Relaxed structures from a DFT study of Si in place of Al at the 180° domain wall on (21-30) in wurtzite AlN

They can include metastable forms and reference structures, such as a clean host or a free molecule. Learned potentials proposed many of the starting structures, and made any amorphous part.

The defect with the wall at one place (Al107N108Si, charge +1), relaxed in r2SCAN+rVV10:
216
Lattice="9.6921 0 0 0 8.5401 0 0 3.0522 28.6031" pbc="T T T"
N 2.538 0.247 0.382
N 7.384 0.247 0.382
Al 4.47 0.26 0.388
Al 9.316 0.26 0.388
N 0.114 2.07 0.737
Al 2.047 2.055 0.737
N 4.96 2.07 0.737
Al 6.893 2.055 0.737
N 2.535 5.744 1.444
Al 4.471 5.749 1.45
N 7.382 5.744 1.444
Al 9.317 5.749 1.45
N 0.127 7.572 1.785
Al 2.028 7.564 1.771
N 4.973 7.571 1.784
Al 6.874 7.564 1.771
N 2.548 2.691 2.487
Al 4.451 2.691 2.479
N 7.394 2.69 2.487
Al 9.297 2.691 2.48
N 0.125 4.518 2.844
Al 2.029 4.52 2.83
N 4.972 4.518 2.842
Al 6.876 4.52 2.83
N 2.546 8.18 3.543
Al 4.451 8.183 3.542
N 7.392 8.18 3.543
Al 9.297 8.183 3.543
N 0.123 1.472 3.9
Al 2.029 1.468 3.892
N 4.969 1.472 3.898
Al 6.875 1.468 3.891
N 2.546 5.127 4.604
Al 4.452 5.129 4.598
N 7.393 5.127 4.604
Al 9.298 5.129 4.601
Al 2.03 6.959 4.944
Al 6.876 6.958 4.944
N 0.123 6.96 4.956
N 4.969 6.959 4.954
N 2.546 2.079 5.662
Al 4.452 2.08 5.651
N 7.392 2.079 5.661
Al 9.298 2.08 5.654
N 0.122 3.91 6.022
Al 2.029 3.909 6.004
N 4.969 3.91 6.015
Al 6.876 3.909 6.004
N 2.545 7.569 6.717
Al 4.452 7.569 6.707
N 7.392 7.568 6.717
Al 9.298 7.57 6.708
N 0.122 0.86 7.076
Al 2.029 0.858 7.059
N 4.968 0.859 7.07
Al 6.874 0.857 7.058
N 2.542 4.518 7.781
Al 4.451 4.52 7.766
N 7.393 4.518 7.78
Al 9.298 4.521 7.774
N 4.968 6.349 8.127
Al 6.873 6.349 8.112
N 0.122 6.354 8.133
Al 2.028 6.351 8.113
N 2.545 1.467 8.834
Al 4.451 1.469 8.818
N 7.39 1.466 8.833
Al 9.294 1.47 8.824
N 0.121 3.295 9.213
Al 2.026 3.293 9.169
N 4.966 3.298 9.187
Al 6.871 3.293 9.168
N 2.546 6.963 9.889
Al 4.452 6.958 9.879
N 7.394 6.962 9.889
Al 9.295 6.964 9.882
Al 2.026 8.789 10.232
N 4.969 8.786 10.241
Al 6.872 8.788 10.232
N 0.123 8.801 10.258
Al 4.446 3.914 10.935
N 2.54 3.905 10.95
N 7.394 3.899 10.95
Al 9.287 3.929 10.952
N 0.112 5.732 11.277
Al 2.05 5.733 11.259
N 4.955 5.73 11.28
Al 6.889 5.727 11.259
N 2.523 9.41 11.995
Al 4.464 9.413 11.973
N 7.386 9.414 11.991
Al 9.309 9.408 11.998
Al 2.078 2.676 12.322
N 4.928 2.687 12.341
Al 6.865 2.673 12.321
N 0.111 2.722 12.457
Al 0.213 6.342 13.083
N 2.135 6.345 13.109
N 7.003 6.334 13.107
Al 5.061 6.351 13.102
Al 7.471 8.149 13.456
N 9.407 8.142 13.458
Al 2.64 8.152 13.459
N 4.572 8.161 13.452
N 6.968 3.301 14.145
Si 0.275 3.304 14.163
N 2.064 3.317 14.191
Al 5.062 3.306 14.166
N 9.427 4.996 14.466
N 4.543 5.119 14.494
Al 7.488 5.094 14.478
Al 2.657 5.154 14.505
Al 0.238 8.78 15.172
N 2.13 8.798 15.199
Al 5.081 8.791 15.194
N 6.991 8.806 15.196
N 9.429 2.159 15.442
N 4.545 2.081 15.541
Al 7.486 2.098 15.521
Al 2.657 2.067 15.578
N 7 5.736 16.232
Al 0.236 5.733 16.277
N 2.131 5.744 16.253
Al 5.087 5.74 16.258
Al 2.659 7.572 16.617
N 4.566 7.568 16.596
Al 7.498 7.572 16.605
N 9.406 7.572 16.578
Al 0.237 2.714 17.322
N 2.132 2.693 17.307
Al 5.085 2.69 17.314
N 6.998 2.688 17.285
Al 2.663 4.523 17.672
N 4.569 4.519 17.653
Al 7.497 4.522 17.665
N 9.405 4.525 17.657
Al 0.234 8.179 18.366
N 2.139 8.182 18.36
Al 5.081 8.179 18.371
N 6.988 8.178 18.355
Al 2.658 10.009 18.728
N 4.565 10.012 18.707
Al 7.5 10.008 18.715
N 9.407 10.013 18.685
Al 0.234 5.135 19.435
N 2.14 5.131 19.416
Al 5.08 5.131 19.431
N 6.986 5.13 19.413
Al 2.657 6.961 19.782
N 4.563 6.961 19.768
Al 7.501 6.96 19.779
N 9.408 6.963 19.764
Al 0.231 10.622 20.48
N 2.137 10.62 20.471
Al 5.081 10.621 20.484
N 6.988 10.619 20.465
Al 2.656 3.91 20.838
N 4.563 3.91 20.825
Al 7.501 3.91 20.835
N 9.408 3.91 20.823
Al 0.233 7.572 21.541
N 2.139 7.57 21.53
Al 5.079 7.571 21.542
N 6.985 7.57 21.529
Al 2.655 9.4 21.893
N 4.562 9.402 21.882
Al 7.501 9.4 21.89
N 9.407 9.402 21.877
Al 0.232 4.52 22.598
N 2.138 4.52 22.587
Al 5.078 4.52 22.599
N 6.985 4.519 22.585
Al 2.655 6.349 22.95
Al 7.501 6.349 22.948
N 4.561 6.35 22.94
N 9.407 6.351 22.939
N 2.138 10.01 23.645
N 6.985 10.01 23.644
Al 0.231 10.011 23.654
Al 5.077 10.011 23.655
Al 2.655 3.3 24.004
N 4.561 3.301 23.999
Al 7.501 3.3 24.003
N 9.407 3.301 23.998
Al 0.232 6.961 24.709
N 2.138 6.958 24.703
Al 5.078 6.961 24.709
N 6.984 6.958 24.703
Al 2.656 8.787 25.058
N 4.561 8.79 25.057
Al 7.502 8.787 25.058
N 9.407 8.79 25.056
Al 0.232 3.909 25.771
N 2.135 3.912 25.76
Al 5.078 3.909 25.771
N 6.982 3.912 25.759
Al 2.656 5.738 26.122
N 4.559 5.739 26.114
Al 7.502 5.738 26.121
N 9.405 5.739 26.113
Al 0.233 9.406 26.829
N 2.134 9.398 26.817
Al 5.079 9.406 26.829
N 6.98 9.398 26.816
Al 2.636 11.221 27.151
N 4.572 11.226 27.158
Al 7.482 11.221 27.151
N 9.418 11.226 27.158
Al 0.214 6.374 27.863
N 2.147 6.36 27.864
Al 5.06 6.375 27.863
N 6.993 6.36 27.864
Al 2.636 8.169 28.212
N 4.569 8.183 28.219
Al 7.483 8.169 28.212
N 9.415 8.183 28.22

The defect with the wall at one place (Al107N108Si, charge +1), relaxed in r2SCAN+rVV10:
216
Lattice="9.6921 0 0 0 8.5401 0 0 3.0522 28.6031" pbc="T T T"
N 2.538 0.246 0.382
N 7.384 0.246 0.382
Al 4.47 0.26 0.388
Al 9.316 0.26 0.388
N 0.114 2.07 0.737
Al 2.047 2.055 0.737
N 4.96 2.07 0.737
Al 6.893 2.055 0.737
N 2.535 5.744 1.444
Al 4.471 5.749 1.45
N 7.382 5.744 1.444
Al 9.317 5.748 1.45
N 0.127 7.571 1.785
Al 2.028 7.564 1.772
N 4.973 7.571 1.784
Al 6.874 7.564 1.772
N 2.548 2.69 2.488
Al 4.451 2.691 2.479
N 7.395 2.69 2.488
Al 9.297 2.691 2.48
N 0.126 4.518 2.844
Al 2.029 4.52 2.83
N 4.972 4.518 2.842
Al 6.876 4.52 2.83
N 2.546 8.18 3.544
Al 4.452 8.182 3.542
N 7.392 8.179 3.544
Al 9.298 8.183 3.543
N 0.123 1.472 3.9
Al 2.03 1.468 3.892
N 4.97 1.471 3.898
Al 6.876 1.468 3.892
N 2.546 5.127 4.604
Al 4.452 5.129 4.598
N 7.393 5.127 4.604
Al 9.298 5.129 4.6
Al 2.031 6.959 4.945
Al 6.876 6.958 4.945
N 0.123 6.96 4.957
N 4.969 6.959 4.955
N 2.546 2.079 5.662
Al 4.453 2.08 5.652
N 7.393 2.079 5.662
Al 9.299 2.08 5.654
N 0.123 3.909 6.022
Al 2.029 3.909 6.003
N 4.969 3.909 6.015
Al 6.876 3.909 6.004
N 2.546 7.568 6.718
Al 4.453 7.569 6.707
N 7.392 7.568 6.719
Al 9.298 7.57 6.708
N 0.123 0.86 7.077
Al 2.03 0.858 7.059
N 4.969 0.859 7.071
Al 6.875 0.858 7.059
N 2.543 4.518 7.779
Al 4.452 4.519 7.764
N 7.394 4.517 7.78
Al 9.299 4.52 7.773
Al 2.03 6.349 8.115
N 4.969 6.348 8.128
Al 6.875 6.348 8.116
N 0.123 6.352 8.133
N 2.545 1.469 8.835
Al 4.453 1.468 8.821
N 7.391 1.468 8.834
Al 9.296 1.47 8.827
N 0.122 3.296 9.211
Al 2.028 3.296 9.17
N 4.968 3.299 9.187
Al 6.873 3.297 9.17
N 2.545 6.959 9.89
Al 4.453 6.959 9.874
N 7.393 6.956 9.894
Al 9.297 6.966 9.876
Al 2.028 8.787 10.225
N 4.967 8.787 10.243
Al 6.872 8.785 10.225
N 0.122 8.803 10.262
Al 4.448 3.907 10.934
N 2.54 3.909 10.95
N 7.395 3.903 10.952
Al 9.29 3.922 10.95
N 0.129 5.733 11.29
Al 2.031 5.74 11.285
N 4.971 5.733 11.296
Al 6.872 5.734 11.292
N 2.541 9.4 12.004
Al 4.448 9.393 11.996
N 7.397 9.401 12.002
Al 9.289 9.388 12.02
Al 2.081 2.676 12.318
N 4.927 2.679 12.338
Al 6.866 2.674 12.316
N 0.111 2.716 12.455
N 2.528 6.355 13.043
Al 4.464 6.366 13.029
Al 9.322 6.353 13.011
N 7.404 6.347 13.052
N 0.115 8.156 13.394
Al 2.051 8.164 13.385
N 4.964 8.17 13.392
Al 6.896 8.162 13.384
N 6.966 3.295 14.142
Si 0.275 3.306 14.159
N 2.064 3.31 14.188
Al 5.062 3.307 14.162
N 9.438 4.985 14.477
Al 2.641 5.132 14.527
N 4.555 5.106 14.507
Al 7.466 5.08 14.498
Al 0.213 8.793 15.202
N 2.138 8.802 15.214
Al 5.065 8.799 15.221
N 7.01 8.81 15.207
N 9.427 2.161 15.443
N 4.545 2.083 15.542
Al 7.488 2.093 15.519
Al 2.658 2.061 15.577
N 6.996 5.738 16.233
Al 0.233 5.73 16.267
N 2.126 5.746 16.253
Al 5.086 5.739 16.251
Al 2.657 7.575 16.609
N 4.562 7.565 16.597
Al 7.497 7.574 16.599
N 9.402 7.566 16.579
Al 0.237 2.718 17.323
N 2.132 2.695 17.306
Al 5.085 2.694 17.315
N 6.997 2.69 17.284
Al 2.662 4.524 17.674
N 4.567 4.522 17.653
Al 7.497 4.522 17.667
N 9.403 4.527 17.657
Al 0.234 8.178 18.367
N 2.138 8.181 18.358
Al 5.08 8.178 18.373
N 6.986 8.177 18.354
Al 2.656 10.009 18.726
N 4.564 10.012 18.706
Al 7.498 10.008 18.713
N 9.406 10.013 18.683
Al 0.233 5.135 19.434
N 2.139 5.131 19.416
Al 5.079 5.132 19.431
N 6.985 5.13 19.413
Al 2.656 6.962 19.782
N 4.562 6.961 19.768
Al 7.5 6.961 19.779
N 9.407 6.963 19.764
Al 0.23 10.621 20.479
N 2.136 10.62 20.47
Al 5.08 10.621 20.483
N 6.987 10.619 20.464
Al 2.655 3.91 20.837
N 4.562 3.91 20.825
Al 7.5 3.91 20.834
N 9.407 3.91 20.822
Al 0.232 7.572 21.541
N 2.138 7.571 21.53
Al 5.078 7.571 21.542
N 6.984 7.57 21.529
Al 2.654 9.4 21.893
N 4.561 9.402 21.881
Al 7.5 9.4 21.89
N 9.406 9.402 21.877
Al 0.231 4.52 22.598
N 2.137 4.519 22.587
Al 5.077 4.52 22.598
N 6.984 4.519 22.585
Al 2.654 6.349 22.949
Al 7.5 6.349 22.948
N 4.561 6.35 22.94
N 9.407 6.351 22.939
N 2.137 10.01 23.645
N 6.984 10.01 23.643
Al 0.23 10.011 23.654
Al 5.077 10.011 23.655
Al 2.655 3.3 24.003
N 4.561 3.302 23.999
Al 7.501 3.3 24.003
N 9.406 3.302 23.998
Al 0.231 6.961 24.709
N 2.137 6.958 24.703
Al 5.077 6.961 24.709
N 6.983 6.958 24.702
Al 2.655 8.787 25.058
N 4.561 8.79 25.057
Al 7.501 8.787 25.057
N 9.406 8.79 25.056
Al 0.231 3.909 25.771
N 2.135 3.912 25.759
Al 5.077 3.909 25.771
N 6.981 3.912 25.759
Al 2.655 5.738 26.121
N 4.558 5.739 26.114
Al 7.502 5.739 26.121
N 9.404 5.739 26.113
Al 0.233 9.406 26.828
N 2.134 9.398 26.817
Al 5.079 9.406 26.829
N 6.98 9.398 26.816
Al 2.636 11.221 27.151
N 4.571 11.226 27.158
Al 7.482 11.221 27.151
N 9.417 11.226 27.158
Al 0.214 6.374 27.863
N 2.146 6.36 27.864
Al 5.06 6.374 27.863
N 6.993 6.36 27.864
Al 2.636 8.169 28.212
N 4.569 8.183 28.219
Al 7.483 8.169 28.212
N 9.415 8.183 28.219

The defect with the wall at one place (Al107N108Si, charge +1), relaxed in r2SCAN+rVV10:
216
Lattice="9.6921 0 0 0 8.5401 0 0 3.0522 28.6031" pbc="T T T"
N 2.541 0.247 0.383
N 7.387 0.247 0.383
Al 4.474 0.26 0.39
Al 9.32 0.26 0.39
N 0.118 2.07 0.739
Al 2.051 2.055 0.739
N 4.964 2.07 0.738
Al 6.897 2.055 0.739
N 2.539 5.744 1.445
N 7.385 5.744 1.445
Al 4.474 5.749 1.451
Al 9.32 5.749 1.452
N 0.131 7.572 1.786
Al 2.032 7.564 1.773
N 4.977 7.571 1.786
Al 6.878 7.564 1.773
N 2.552 2.691 2.489
Al 4.455 2.691 2.481
N 7.398 2.691 2.489
Al 9.301 2.691 2.481
N 0.129 4.518 2.845
Al 2.033 4.52 2.832
N 4.975 4.518 2.843
Al 6.879 4.52 2.831
N 2.55 8.179 3.545
Al 4.455 8.183 3.543
N 7.396 8.18 3.545
Al 9.301 8.183 3.544
N 0.127 1.472 3.901
Al 2.033 1.468 3.893
N 4.973 1.472 3.899
Al 6.879 1.468 3.892
N 2.55 5.127 4.605
Al 4.455 5.129 4.599
N 7.397 5.127 4.604
Al 9.302 5.129 4.601
Al 2.034 6.958 4.946
Al 6.88 6.958 4.945
N 0.127 6.96 4.957
N 4.973 6.959 4.956
N 2.55 2.079 5.663
Al 4.456 2.079 5.652
N 7.396 2.079 5.662
Al 9.302 2.08 5.654
N 0.127 3.909 6.022
Al 2.034 3.908 6.006
N 4.973 3.91 6.017
Al 6.88 3.909 6.003
N 2.55 7.568 6.72
Al 4.456 7.569 6.708
N 7.396 7.568 6.718
Al 9.302 7.57 6.709
N 0.127 0.86 7.077
Al 2.034 0.858 7.06
N 4.973 0.859 7.072
Al 6.879 0.858 7.058
N 2.547 4.517 7.784
Al 4.454 4.519 7.767
N 7.398 4.518 7.778
Al 9.304 4.52 7.771
Al 2.034 6.349 8.118
N 4.972 6.349 8.13
Al 6.878 6.349 8.114
N 0.127 6.352 8.133
N 2.55 1.467 8.834
Al 4.456 1.467 8.821
N 7.395 1.468 8.833
Al 9.3 1.469 8.825
N 0.128 3.295 9.208
Al 2.035 3.293 9.179
N 4.97 3.298 9.19
Al 6.877 3.297 9.167
N 2.547 6.959 9.896
Al 4.455 6.959 9.878
N 7.397 6.96 9.891
Al 9.303 6.965 9.879
Al 2.035 8.792 10.231
N 4.971 8.79 10.246
Al 6.876 8.788 10.223
N 0.128 8.803 10.259
Al 4.45 3.905 10.936
N 7.403 3.907 10.944
Al 9.299 3.928 10.937
N 2.537 3.894 10.963
N 0.131 5.736 11.295
Al 2.036 5.733 11.285
N 4.967 5.732 11.298
Al 6.871 5.737 11.278
N 2.542 9.408 12.008
Al 4.453 9.393 11.998
N 7.407 9.403 12.001
Al 9.3 9.371 12.017
Al 6.877 2.682 12.315
Al 2.046 2.689 12.382
N 4.989 2.684 12.358
N 0.105 2.718 12.481
N 7.409 6.347 13.048
Al 9.3 6.334 13.034
N 2.544 6.332 13.065
Al 4.451 6.343 13.055
N 0.123 8.143 13.396
Al 2.064 8.161 13.385
N 4.96 8.164 13.389
Al 6.894 8.168 13.373
N 2.569 3.301 14.106
Al 4.473 3.319 14.09
N 7.471 3.331 14.069
Si 9.259 3.316 14.093
N 0.096 4.994 14.422
Al 2.067 5.088 14.445
N 4.983 5.117 14.444
Al 6.897 5.148 14.438
Al 0.224 8.802 15.199
N 2.148 8.8 15.212
Al 5.068 8.791 15.219
N 7.007 8.795 15.203
N 9.421 2.144 15.466
Al 2.669 2.053 15.575
N 4.607 2.068 15.56
Al 7.453 2.055 15.573
N 2.129 5.743 16.25
Al 0.208 5.739 16.294
Al 5.073 5.746 16.285
N 7.013 5.748 16.262
Al 2.657 7.565 16.602
N 4.56 7.564 16.601
Al 7.507 7.571 16.606
N 9.408 7.578 16.584
Al 0.245 2.715 17.309
N 2.139 2.693 17.297
Al 5.087 2.693 17.319
N 6.995 2.697 17.301
Al 2.659 4.524 17.662
N 4.563 4.519 17.657
Al 7.503 4.527 17.671
N 9.405 4.521 17.662
Al 0.241 8.183 18.372
N 2.143 8.18 18.357
Al 5.082 8.182 18.377
N 6.989 8.183 18.357
Al 2.659 10.009 18.725
N 4.566 10.013 18.712
Al 7.505 10.009 18.725
N 9.412 10.017 18.685
Al 0.238 5.135 19.439
N 2.142 5.13 19.413
Al 5.08 5.132 19.436
N 6.986 5.131 19.418
Al 2.659 6.962 19.781
N 4.565 6.962 19.77
Al 7.502 6.963 19.781
N 9.41 6.964 19.765
Al 0.235 10.624 20.48
N 2.139 10.62 20.47
Al 5.082 10.622 20.488
N 6.99 10.621 20.471
Al 2.658 3.91 20.837
N 4.564 3.91 20.828
Al 7.503 3.912 20.839
N 9.41 3.911 20.825
Al 0.235 7.573 21.542
N 2.141 7.571 21.531
Al 5.081 7.572 21.545
N 6.987 7.571 21.531
Al 2.657 9.401 21.894
N 4.564 9.402 21.884
Al 7.504 9.401 21.894
N 9.41 9.403 21.878
Al 0.235 4.521 22.601
N 2.141 4.52 22.588
Al 5.08 4.521 22.601
N 6.987 4.52 22.589
N 4.564 6.351 22.942
N 9.41 6.352 22.94
Al 2.657 6.35 22.951
Al 7.503 6.35 22.951
N 2.14 10.011 23.646
N 6.987 10.011 23.646
Al 0.234 10.012 23.655
Al 5.08 10.012 23.658
Al 2.658 3.301 24.005
N 4.564 3.302 24.001
Al 7.504 3.301 24.005
N 9.41 3.302 24
Al 0.234 6.962 24.71
N 2.14 6.958 24.704
Al 5.08 6.962 24.711
N 6.987 6.958 24.704
Al 2.658 8.787 25.06
N 4.564 8.791 25.059
Al 7.505 8.787 25.06
N 9.41 8.791 25.057
Al 0.235 3.91 25.773
N 2.138 3.912 25.761
Al 5.081 3.91 25.773
N 6.984 3.912 25.761
Al 2.659 5.739 26.123
N 4.562 5.739 26.116
Al 7.505 5.739 26.123
N 9.408 5.739 26.115
Al 0.236 9.406 26.83
N 2.137 9.399 26.818
Al 5.082 9.406 26.831
N 6.983 9.398 26.818
Al 2.64 11.221 27.152
N 4.574 11.226 27.159
Al 7.486 11.221 27.153
N 9.421 11.226 27.159
Al 0.217 6.375 27.865
N 2.15 6.36 27.866
Al 5.063 6.375 27.865
N 6.996 6.36 27.866
Al 2.64 8.17 28.214
N 4.572 8.183 28.221
Al 7.486 8.17 28.214
N 9.419 8.183 28.221

The defect with the wall at one place (Al107N108Si, charge +1), relaxed in r2SCAN+rVV10:
216
Lattice="9.6921 0 0 0 8.5401 0 0 3.0522 28.6031" pbc="T T T"
N 2.541 0.247 0.383
N 7.387 0.247 0.384
Al 4.473 0.26 0.39
Al 9.319 0.26 0.39
N 0.117 2.07 0.739
Al 2.05 2.055 0.739
N 4.963 2.07 0.739
Al 6.896 2.055 0.739
N 2.539 5.744 1.445
N 7.385 5.744 1.445
Al 4.474 5.749 1.452
Al 9.32 5.749 1.452
N 0.131 7.571 1.786
Al 2.031 7.564 1.773
N 4.976 7.571 1.786
Al 6.878 7.564 1.773
N 2.552 2.691 2.489
Al 4.455 2.691 2.481
N 7.398 2.691 2.489
Al 9.301 2.691 2.481
N 0.13 4.518 2.845
Al 2.033 4.52 2.832
N 4.976 4.518 2.843
Al 6.88 4.52 2.832
N 2.551 8.18 3.545
Al 4.456 8.183 3.543
N 7.397 8.18 3.545
Al 9.302 8.183 3.544
N 0.128 1.472 3.901
Al 2.034 1.468 3.893
N 4.974 1.472 3.9
Al 6.88 1.469 3.893
N 2.551 5.127 4.605
Al 4.457 5.129 4.599
N 7.397 5.127 4.605
Al 9.303 5.129 4.601
Al 2.035 6.959 4.946
Al 6.881 6.959 4.946
N 0.128 6.96 4.957
N 4.974 6.959 4.956
N 2.551 2.079 5.662
Al 4.458 2.08 5.653
N 7.398 2.079 5.662
Al 9.304 2.08 5.654
N 0.129 3.909 6.021
Al 2.035 3.909 6.006
N 4.974 3.91 6.017
Al 6.881 3.909 6.004
N 2.551 7.568 6.719
Al 4.458 7.569 6.708
N 7.398 7.569 6.719
Al 9.304 7.571 6.708
N 0.128 0.86 7.077
Al 2.035 0.858 7.06
N 4.975 0.859 7.072
Al 6.88 0.858 7.059
N 2.549 4.518 7.782
Al 4.457 4.52 7.767
N 7.4 4.518 7.78
Al 9.306 4.521 7.771
Al 2.036 6.35 8.117
N 4.975 6.349 8.129
Al 6.881 6.349 8.115
N 0.129 6.352 8.132
N 2.552 1.468 8.834
Al 4.458 1.469 8.82
N 7.397 1.469 8.835
Al 9.303 1.47 8.824
N 0.131 3.296 9.208
Al 2.038 3.295 9.177
N 4.974 3.299 9.19
Al 6.88 3.298 9.17
N 2.551 6.961 9.893
Al 4.457 6.96 9.877
N 7.4 6.96 9.891
Al 9.305 6.965 9.876
Al 2.039 8.792 10.231
N 4.974 8.789 10.245
Al 6.88 8.787 10.227
N 0.131 8.802 10.257
Al 4.458 3.906 10.938
N 7.405 3.908 10.95
Al 9.302 3.929 10.938
N 2.544 3.9 10.96
N 0.135 5.739 11.293
Al 2.041 5.739 11.285
N 4.971 5.736 11.297
Al 6.875 5.741 11.281
N 2.542 9.406 12.008
Al 4.457 9.397 11.993
N 7.407 9.397 12.004
Al 9.303 9.374 12.008
Al 6.885 2.676 12.319
Al 2.053 2.691 12.365
N 4.993 2.686 12.36
N 0.109 2.722 12.472
Al 9.303 6.328 13.031
N 2.548 6.34 13.064
Al 4.459 6.339 13.053
N 7.409 6.349 13.054
N 0.138 8.147 13.407
Al 2.042 8.172 13.41
N 4.972 8.17 13.405
Al 6.874 8.177 13.406
N 2.583 3.298 14.108
Al 4.465 3.3 14.112
N 7.5 3.299 14.106
Si 9.277 3.298 14.108
N 0.1 4.993 14.416
Al 2.075 5.099 14.437
N 4.987 5.109 14.439
Al 6.906 5.14 14.441
Al 4.47 8.811 15.148
N 7.402 8.806 15.143
Al 9.322 8.804 15.126
N 2.527 8.813 15.153
N 0.101 2.159 15.399
Al 2.07 2.085 15.487
N 4.986 2.081 15.491
Al 6.904 2.057 15.514
N 2.128 5.735 16.246
Al 0.21 5.737 16.289
Al 5.072 5.749 16.278
N 7.01 5.742 16.263
Al 2.633 7.546 16.626
N 4.567 7.554 16.61
Al 7.491 7.553 16.629
N 9.428 7.562 16.597
Al 0.207 2.722 17.343
N 2.129 2.692 17.304
Al 5.071 2.702 17.34
N 7.008 2.7 17.32
Al 2.654 4.515 17.658
N 4.555 4.52 17.654
Al 7.5 4.521 17.672
N 9.4 4.527 17.665
Al 0.237 8.179 18.369
N 2.136 8.18 18.361
Al 5.077 8.181 18.367
N 6.983 8.184 18.359
Al 2.652 10.01 18.716
N 4.557 10.011 18.707
Al 7.501 10.011 18.723
N 9.405 10.01 18.695
Al 0.235 5.138 19.441
N 2.139 5.13 19.411
Al 5.076 5.135 19.436
N 6.981 5.133 19.419
Al 2.657 6.96 19.784
N 4.561 6.963 19.769
Al 7.498 6.961 19.785
N 9.405 6.965 19.768
Al 0.233 10.621 20.486
N 2.137 10.619 20.468
Al 5.077 10.62 20.488
N 6.984 10.619 20.472
Al 2.654 3.909 20.835
N 4.56 3.91 20.826
Al 7.498 3.91 20.838
N 9.406 3.91 20.825
Al 0.231 7.572 21.544
N 2.137 7.57 21.531
Al 5.077 7.572 21.544
N 6.984 7.571 21.533
Al 2.654 9.4 21.893
N 4.56 9.402 21.884
Al 7.5 9.401 21.895
N 9.407 9.402 21.881
Al 0.231 4.52 22.601
N 2.138 4.519 22.587
Al 5.077 4.52 22.601
N 6.984 4.52 22.589
N 4.561 6.351 22.942
N 9.407 6.351 22.941
Al 2.654 6.349 22.951
Al 7.5 6.349 22.951
N 2.138 10.01 23.646
N 6.984 10.01 23.648
Al 0.231 10.011 23.657
Al 5.077 10.011 23.657
Al 2.655 3.3 24.004
N 4.561 3.302 24.001
Al 7.501 3.3 24.006
N 9.407 3.302 24
Al 0.232 6.961 24.711
N 2.138 6.958 24.704
Al 5.078 6.961 24.711
N 6.984 6.958 24.705
Al 2.656 8.787 25.06
N 4.561 8.79 25.059
Al 7.502 8.787 25.06
N 9.408 8.79 25.058
Al 0.233 3.909 25.773
N 2.136 3.912 25.761
Al 5.079 3.909 25.773
N 6.982 3.912 25.762
Al 2.657 5.738 26.123
N 4.56 5.739 26.116
Al 7.503 5.739 26.123
N 9.406 5.739 26.116
Al 0.234 9.406 26.831
N 2.136 9.398 26.818
Al 5.08 9.406 26.831
N 6.982 9.398 26.819
Al 2.638 11.221 27.152
N 4.573 11.226 27.159
Al 7.484 11.221 27.153
N 9.419 11.226 27.159
Al 0.216 6.374 27.865
N 2.149 6.36 27.866
Al 5.062 6.374 27.865
N 6.995 6.36 27.866
Al 2.639 8.17 28.214
N 4.571 8.183 28.221
Al 7.485 8.169 28.214
N 9.418 8.183 28.221
